Relaxed point defects in KHoC2O6 (C2/c)

Each is one defect in a periodic cell, named by the atoms that it adds and removes. Nearby atoms may have rearranged, and its site needn't be the most stable one. Unless it was free, the lattice is the bulk crystal's, which may come from another functional.

One C vacancy (C15Ho8K8O48, charge -4), loosely relaxed in r2SCAN:
79
Lattice="0 -9.5044 0 6.5168 -4.7522 -6.4833 10.1869 -4.7522 6.437" pbc="T T T"
O 6.899 -10.211 -5.898
O 7.689 -7.111 -5.379
C 8.291 -6.049 -5.021
K 6.428 -12.625 -4.866
Ho 6.089 -8.632 -4.806
O 8.87 -11.88 -4.157
O 4.761 -10.741 -3.889
O 9.024 -5.988 -3.944
O 7.617 -8.93 -3.138
O 5.521 -8.363 -2.606
O 11.132 -9.269 -2.483
O 7 -4.58 -2.548
O 10.26 -13.582 -2.41
O 2.794 -9.261 -2.366
C 6.86 -8.504 -2.076
K 8.929 -10.837 -1.784
C 6.974 -13.127 -1.689
O 6.151 -12.181 -1.749
Ho 13.058 -10.419 -1.654
O 2.01 -7.275 -1.733
O 10.486 -7.258 -1.704
K 4.834 -6.002 -1.734
Ho 8.784 -5.802 -1.685
C 2.552 -3.494 -1.725
K 13.08 -15.38 -1.572
Ho 4.814 -10.288 -1.611
C 11.196 -8.301 -1.647
O 7.313 -7.291 -1.553
O 3.212 -2.438 -1.577
C 2.792 -8.267 -1.543
C 10.932 -13.183 -1.378
O 11.521 -12.032 -1.398
O 6.772 -9.444 -1.041
O 2.695 -4.551 -1.016
O 15.028 -9.366 -0.865
O 7.895 -13.205 -0.741
O 12.11 -8.413 -0.706
O 3.642 -8.303 -0.57
O 10.959 -13.955 -0.365
O 4.681 -10.711 0.609
O 13.047 -10.596 0.645
O 8.741 -5.902 0.647
O 1.724 -9.74 0.739
O 10.05 -9.739 0.655
O 5.869 -5.01 0.658
O 14.13 -14.287 0.881
O 13.237 -16.282 1.32
K 7.686 -8.426 1.271
O 9.278 -11.692 1.438
Ho 7.769 -13.359 1.55
C 10.045 -10.679 1.537
C 14.016 -10.528 1.545
O 5.233 -7.007 1.458
C 5.897 -5.94 1.54
C 14.09 -15.36 1.592
O 14.889 -11.423 1.646
C 5.543 -10.773 1.566
Ho 11.951 -8.593 1.583
C 9.63 -5.994 1.602
K 2.997 -4.664 1.644
O 6.289 -11.81 1.699
O 10.327 -7.046 1.729
K 11.992 -12.954 1.834
Ho 3.544 -8.56 1.755
O 13.948 -9.509 2.338
O 9.695 -14.509 2.419
O 5.645 -9.804 2.395
O 10.899 -10.564 2.512
O 6.721 -5.733 2.547
O 11.763 -8.306 3.82
O 7.654 -13.085 3.87
O 8.79 -9.362 3.985
O 7.847 -7.391 4.426
C 8.727 -8.284 4.694
C 8.525 -13.083 4.847
K 10.808 -5.89 4.862
O 9.299 -12.102 5.049
Ho 10.758 -10.286 5.015
O 9.581 -8.124 5.638

One C vacancy (C15Ho8K8O48, charge -3, atomic moments summing to 0.8 μB), loosely relaxed in r2SCAN:
79
Lattice="0 -9.5044 0 6.5168 -4.7522 -6.4833 10.1869 -4.7522 6.437" pbc="T T T"
O 7.054 -10.298 -5.815
O 7.673 -7.079 -5.352
C 8.29 -6.026 -5.018
K 6.255 -12.754 -4.911
Ho 6.114 -8.685 -4.8
O 8.778 -11.774 -4.272
O 9.075 -5.965 -3.973
O 4.79 -10.743 -3.897
O 7.629 -8.935 -3.119
O 5.53 -8.351 -2.62
O 7.048 -4.527 -2.582
O 10.026 -13.262 -2.54
O 11.178 -9.301 -2.489
O 2.814 -9.264 -2.402
C 6.863 -8.477 -2.071
O 6.159 -12.155 -1.751
O 1.975 -7.306 -1.76
C 6.976 -13.108 -1.689
K 8.908 -10.774 -1.713
C 11.205 -8.326 -1.654
O 10.473 -7.301 -1.739
K 4.876 -5.981 -1.744
Ho 8.821 -5.773 -1.688
C 2.576 -3.511 -1.706
Ho 13.092 -10.417 -1.636
Ho 4.836 -10.277 -1.64
C 2.775 -8.278 -1.58
O 7.323 -7.257 -1.581
K 13.107 -15.401 -1.547
C 10.845 -13.119 -1.534
O 3.229 -2.449 -1.54
O 11.559 -12.063 -1.422
O 6.758 -9.394 -1.016
O 2.722 -4.57 -0.997
O 15.046 -9.335 -0.816
O 10.853 -14.057 -0.665
O 7.848 -13.22 -0.704
O 12.103 -8.423 -0.698
O 3.615 -8.294 -0.586
O 4.678 -10.618 0.629
O 8.746 -5.902 0.644
O 13.032 -10.627 0.65
O 10.051 -9.761 0.692
O 1.714 -9.708 0.743
O 5.807 -5.001 0.744
O 14.174 -14.33 0.844
K 7.704 -8.432 1.32
O 13.245 -16.298 1.354
O 9.281 -11.725 1.451
C 14.014 -10.566 1.54
O 5.182 -7.024 1.491
C 14.109 -15.381 1.585
Ho 7.757 -13.384 1.572
O 14.882 -11.464 1.631
C 5.512 -10.743 1.615
C 10.048 -10.709 1.566
Ho 11.943 -8.628 1.592
C 5.869 -5.965 1.586
C 9.632 -6.001 1.6
K 11.958 -13.033 1.688
O 6.289 -11.746 1.716
Ho 3.587 -8.636 1.655
O 10.334 -7.048 1.733
K 3.093 -4.406 1.66
O 13.965 -9.535 2.323
O 9.695 -14.509 2.415
O 10.903 -10.603 2.537
O 5.514 -9.804 2.498
O 6.741 -5.816 2.558
O 11.796 -8.323 3.831
O 7.662 -13.115 3.887
O 8.815 -9.341 3.989
O 7.965 -7.348 4.546
C 8.793 -8.302 4.75
C 8.519 -13.066 4.88
K 10.793 -5.92 4.858
Ho 10.787 -10.311 5.043
O 9.246 -12.05 5.081
O 9.662 -8.239 5.703

One interstitial Ho atom (C16Ho9K8O48, charge +2, atomic moments summing to 0.8 μB), loosely relaxed in r2SCAN:
81
Lattice="0 -9.5044 0 6.5168 -4.7522 -6.4833 10.1869 -4.7522 6.437" pbc="T T T"
O 7.087 -10.516 -5.877
O 7.568 -7.032 -5.052
Ho 5.953 -8.586 -4.967
K 5.968 -13.001 -4.944
C 8.244 -5.966 -4.909
O 8.688 -11.655 -4.783
C 7.851 -10.703 -4.832
K 9.744 -8.437 -4.102
O 4.9 -10.52 -4.012
O 7.674 -9.878 -3.868
O 9.128 -5.862 -3.939
O 7.141 -13.957 -2.661
O 5.912 -8.318 -2.659
O 10.042 -13.171 -2.581
O 2.858 -9.143 -2.491
O 11.135 -9.407 -2.22
K 4.865 -6.07 -2.033
O 6.225 -11.983 -1.781
Ho 4.827 -10.158 -1.831
O 10.47 -7.309 -1.752
C 6.766 -8.263 -1.652
O 2.138 -7.178 -1.689
C 2.645 -3.512 -1.653
O 3.374 -2.449 -1.69
K 13.095 -15.376 -1.643
C 6.825 -13.212 -1.641
C 10.921 -13.091 -1.604
Ho 13.147 -10.405 -1.614
C 2.873 -8.202 -1.612
Ho 8.964 -5.571 -1.612
O 11.756 -12.15 -1.532
K 8.862 -10.845 -1.498
C 11.215 -8.318 -1.532
O 7.54 -7.276 -1.527
O 15.044 -9.296 -0.782
O 6.695 -9.229 -0.811
O 10.83 -14.018 -0.713
O 3.776 -8.327 -0.662
O 2.894 -4.377 -0.714
O 7.685 -13.294 -0.571
O 12.163 -8.285 -0.637
Ho 4.947 -3.425 -0.222
O 4.6 -10.767 0.498
O 14.206 -14.396 0.621
O 13.002 -10.639 0.628
O 10.081 -9.693 0.71
O 8.866 -5.879 0.712
O 1.658 -9.726 0.763
O 5.453 -5.247 0.756
O 13.365 -16.318 1.435
C 14.171 -15.35 1.48
O 9.197 -11.607 1.458
C 5.422 -10.881 1.534
K 11.991 -13.054 1.552
O 5.99 -12.052 1.638
C 10.034 -10.644 1.565
C 13.915 -10.636 1.558
Ho 3.538 -8.621 1.63
Ho 11.976 -8.587 1.572
K 7.803 -8.366 1.59
Ho 7.959 -13.399 1.669
O 14.704 -11.62 1.723
C 5.772 -6.083 1.694
C 9.743 -5.969 1.682
O 5.251 -7.222 1.756
O 10.427 -7.012 1.877
O 5.534 -9.942 2.344
O 13.93 -9.607 2.337
O 9.806 -14.449 2.471
O 10.907 -10.612 2.535
O 6.69 -5.707 2.529
O 7.675 -13.119 3.893
O 8.848 -9.305 3.94
O 11.901 -8.486 3.944
O 8.169 -7.26 4.567
C 8.886 -8.29 4.729
Ho 10.717 -10.406 4.799
K 10.81 -5.888 4.824
C 8.528 -13.061 4.886
O 9.281 -12.047 5.042
O 9.769 -8.357 5.702

One interstitial C atom (C17Ho8K8O48, charge +4), loosely relaxed in r2SCAN:
81
Lattice="0 -9.5044 0 6.5168 -4.7522 -6.4833 10.1869 -4.7522 6.437" pbc="T T T"
O 7.02 -10.493 -5.807
K 5.87 -12.92 -5.118
O 7.4 -6.889 -5.045
Ho 5.88 -8.544 -4.884
C 8.126 -5.872 -4.898
C 7.714 -10.684 -4.73
O 8.482 -11.706 -4.595
K 9.553 -8.433 -4.53
O 4.819 -10.492 -3.941
O 9.033 -5.803 -3.937
O 7.574 -9.833 -3.789
O 9.916 -13.239 -2.478
O 11.296 -9.499 -2.509
O 5.824 -8.244 -2.537
O 2.738 -9.184 -2.402
O 6.481 -11.943 -2.262
O 7.064 -4.695 -2.282
C 6.782 -13.064 -2.236
O 10.69 -7.404 -2.064
C 11.377 -8.449 -1.781
Ho 4.638 -10.189 -1.747
K 4.591 -5.966 -1.693
Ho 9.253 -5.934 -1.665
C 2.611 -3.489 -1.701
O 3.535 -2.61 -1.684
K 13.235 -15.452 -1.569
C 10.914 -13.161 -1.6
O 11.685 -12.163 -1.575
Ho 13.191 -10.498 -1.565
C 6.742 -8.363 -1.617
O 2.065 -7.194 -1.621
K 9.022 -10.647 -1.536
C 2.768 -8.228 -1.539
O 7.686 -7.506 -1.495
O 11.002 -14.153 -0.792
O 6.627 -9.369 -0.815
O 12.212 -8.453 -0.795
O 2.507 -4.392 -0.794
O 15.091 -9.358 -0.748
O 3.673 -8.36 -0.58
O 6.839 -12.91 0.194
O 14.235 -14.366 0.638
O 4.541 -10.709 0.552
O 8.854 -5.609 0.554
O 13.058 -10.604 0.657
O 10.183 -9.649 0.722
O 1.577 -9.605 0.804
O 5.178 -4.758 0.877
C 5.868 -3.609 0.921
O 10.47 -7.036 1.124
O 13.483 -16.371 1.281
O 9.51 -11.69 1.285
C 9.848 -5.989 1.361
C 14.196 -15.343 1.464
C 10.22 -10.63 1.524
Ho 12.09 -8.561 1.536
K 7.816 -8.343 1.531
K 12.112 -13.053 1.555
C 5.214 -10.842 1.582
C 13.932 -10.639 1.637
O 5.071 -6.9 1.553
Ho 3.403 -8.52 1.664
C 5.713 -5.863 1.664
Ho 8.424 -13.352 1.906
O 5.518 -12.272 1.877
O 14.606 -11.683 1.869
O 6.749 -5.587 2.297
O 10.059 -14.717 2.379
O 14.004 -9.593 2.379
O 11.012 -10.595 2.543
O 5.531 -10.047 2.455
O 11.884 -8.26 3.792
O 7.761 -13.194 3.921
O 8.898 -9.318 3.895
O 8.158 -7.272 4.411
C 8.875 -8.295 4.674
Ho 10.8 -10.268 4.83
C 8.605 -13.105 4.95
K 10.803 -5.944 4.912
O 9.33 -12.083 5.095
O 9.673 -8.321 5.71

One interstitial C atom (C17Ho8K8O48, charge +3, atomic moments summing to 0.7 μB), loosely relaxed in r2SCAN:
81
Lattice="0 -9.5044 0 6.5168 -4.7522 -6.4833 10.1869 -4.7522 6.437" pbc="T T T"
O 7.006 -10.547 -5.824
O 7.399 -6.891 -5.036
Ho 5.899 -8.572 -4.884
C 8.131 -5.874 -4.904
K 5.918 -12.997 -4.825
C 7.768 -10.686 -4.783
O 8.572 -11.675 -4.657
O 4.845 -10.528 -3.938
O 7.649 -9.805 -3.859
O 9.038 -5.8 -3.947
O 10.054 -13.228 -2.568
O 11.271 -9.484 -2.484
O 2.801 -9.194 -2.466
O 5.84 -8.296 -2.549
O 7.277 -4.556 -2.115
O 6.187 -12.095 -2.041
O 10.65 -7.387 -2.039
C 11.342 -8.427 -1.762
K 4.667 -5.964 -1.755
Ho 4.685 -10.278 -1.724
O 2.121 -7.196 -1.711
Ho 9.185 -5.853 -1.682
C 2.505 -3.486 -1.668
K 13.232 -15.462 -1.554
C 10.987 -13.164 -1.637
C 6.768 -13.07 -1.585
O 11.8 -12.199 -1.581
K 8.985 -10.707 -1.63
Ho 13.207 -10.467 -1.576
C 6.749 -8.379 -1.616
C 2.82 -8.239 -1.608
O 3.297 -2.495 -1.607
O 7.666 -7.496 -1.491
O 10.979 -14.131 -0.789
O 6.65 -9.377 -0.802
O 12.188 -8.424 -0.781
O 2.478 -4.418 -0.785
O 15.077 -9.305 -0.641
O 3.694 -8.38 -0.623
O 6.919 -13.076 -0.111
O 4.557 -10.724 0.608
O 13.026 -10.627 0.643
O 8.868 -5.622 0.582
C 5.736 -3.544 0.587
O 14.218 -14.389 0.666
O 10.139 -9.641 0.663
O 5.145 -4.76 0.747
O 1.592 -9.618 0.784
O 13.476 -16.397 1.324
O 9.353 -11.636 1.254
O 10.462 -6.998 1.337
C 14.198 -15.372 1.49
K 12.071 -13.05 1.548
C 10.125 -10.616 1.478
Ho 12.041 -8.576 1.536
K 7.797 -8.304 1.532
O 5.076 -6.87 1.486
C 9.825 -5.935 1.45
C 5.345 -10.895 1.565
C 13.897 -10.661 1.626
Ho 3.452 -8.549 1.624
C 5.683 -5.805 1.584
O 5.879 -12.239 1.702
O 14.617 -11.681 1.826
Ho 8.266 -13.332 1.865
K 3.128 -3.607 1.946
O 6.69 -5.515 2.262
O 9.985 -14.588 2.414
O 5.67 -10.101 2.444
O 13.92 -9.638 2.4
O 10.918 -10.612 2.495
O 11.807 -8.338 3.8
O 8.871 -9.303 3.911
O 7.791 -13.249 3.958
O 8.218 -7.218 4.406
C 8.888 -8.274 4.681
Ho 10.785 -10.319 4.816
K 10.809 -5.902 4.895
C 8.62 -13.106 4.997
O 9.349 -12.083 5.085
O 9.677 -8.324 5.721
